Relaxed structures: P4/nmm PaAs2(001) on Cmc21 SrBi2Ta2O9(100)

2 cells of PaAs2(001) on 1 of SrBi2Ta2O9(100), with [1-10] along [001]; the film is strained by −2.1% and −2.4% in the plane and +2.1% along its normal. The learned potential PET-MAD placed the film on the substrate, for up to three pairs of terminations. DFT then relaxed up to 6 Å on each side of the interface, with the rest of the substrate held and the rest of the film rigid, and the same atoms of each slab alone.

The interface (16 As, 8 Bi, 36 O, 8 Pa, 4 Sr and 8 Ta atoms), relaxed in r2SCAN+rVV10:
80
Lattice="5.518 0 0 0 5.5331 0 0 0 53.76" pbc="T T F"
O 1.393 0.342 6.558
O 4.155 5.213 6.558
Bi 5.297 0.95 7.667
Bi 2.537 4.596 7.655
O 2.872 0.779 8.968
O 0.115 4.758 8.969
O 4.294 2.709 10.708
O 1.533 2.82 10.714
Ta 2.834 1.353 10.77
Ta 0.074 4.178 10.768
O 1.445 0.042 11.228
O 4.205 5.49 11.229
Sr 0.034 1.392 12.845
O 2.891 1.611 12.845
O 0.132 3.922 12.845
Sr 2.792 4.141 12.845
O 1.41 0.084 14.558
O 4.169 5.449 14.558
Ta 2.833 1.373 14.947
O 4.364 2.648 14.947
O 1.605 2.885 14.947
Ta 0.073 4.16 14.947
O 2.911 1.032 16.796
O 0.152 4.501 16.796
Bi 5.305 1.216 17.79
Bi 2.546 4.317 17.79
O 4.055 2.712 19.002
O 1.296 2.821 19.002
O 1.296 0.055 19.067
O 4.055 5.478 19.067
Bi 2.546 1.55 20.278
Bi 5.305 3.983 20.278
O 0.152 1.734 21.273
O 2.911 3.799 21.273
O 1.605 0.118 23.122
Ta 0.073 1.393 23.121
Ta 2.833 4.14 23.121
O 4.364 5.415 23.122
O 4.169 2.682 23.51
O 1.41 2.851 23.51
O 0.132 1.156 25.223
Sr 2.792 1.375 25.223
Sr 0.034 4.158 25.223
O 2.891 4.378 25.223
O 1.433 2.822 26.94
O 4.185 2.711 26.95
O 1.559 0.081 27.246
Ta 0.059 1.405 27.321
Ta 2.809 4.157 27.314
O 4.323 5.448 27.324
O 0.245 1.627 29.176
O 2.865 3.87 29.186
Bi 2.263 1.741 30.223
Bi 4.944 4.472 30.287
O 4.228 2.688 31.344
O 1.379 5.417 31.317
As 1.429 2.686 32.639
As 4.141 5.476 32.677
Pa 4.186 2.701 33.405
Pa 1.395 5.45 33.357
As 0.057 1.285 35.74
As 2.806 1.282 35.74
As 0.057 4.057 35.745
As 2.797 4.053 35.74
Pa 1.427 2.676 38.034
Pa 4.186 5.442 38.034
As 4.188 2.677 38.772
As 1.429 5.444 38.772
As 1.428 2.676 40.996
As 4.187 5.443 40.996
Pa 4.187 2.674 41.733
Pa 1.428 5.441 41.733
As 0.043 1.281 44.033
As 2.802 1.287 44.032
As 2.802 4.048 44.033
As 0.043 4.054 44.032
Pa 1.425 2.679 46.325
Pa 4.184 5.446 46.325
As 4.184 2.679 47.126
As 1.425 5.446 47.126

The strained slab of P4/nmm PaAs2(001) alone (16 As and 8 Pa atoms), relaxed in r2SCAN+rVV10:
24
Lattice="5.518 0 0 0 5.5331 0 0 0 28" pbc="T T F"
As 1.458 2.688 6.762
As 4.217 5.454 6.762
Pa 4.217 2.688 7.609
Pa 1.458 5.454 7.609
As 0.079 1.305 9.861
As 2.837 1.304 9.861
As 0.078 4.07 9.861
As 2.838 4.072 9.861
Pa 1.458 2.688 12.149
Pa 4.217 5.454 12.149
As 4.219 2.689 12.887
As 1.46 5.456 12.887
As 1.46 2.688 15.112
As 4.219 5.455 15.112
Pa 4.218 2.686 15.848
Pa 1.459 5.453 15.848
As 0.075 1.293 18.148
As 2.833 1.299 18.147
As 0.074 4.066 18.147
As 2.834 4.059 18.148
Pa 1.456 2.691 20.44
Pa 4.215 5.457 20.44
As 4.215 2.691 21.241
As 1.456 5.458 21.241
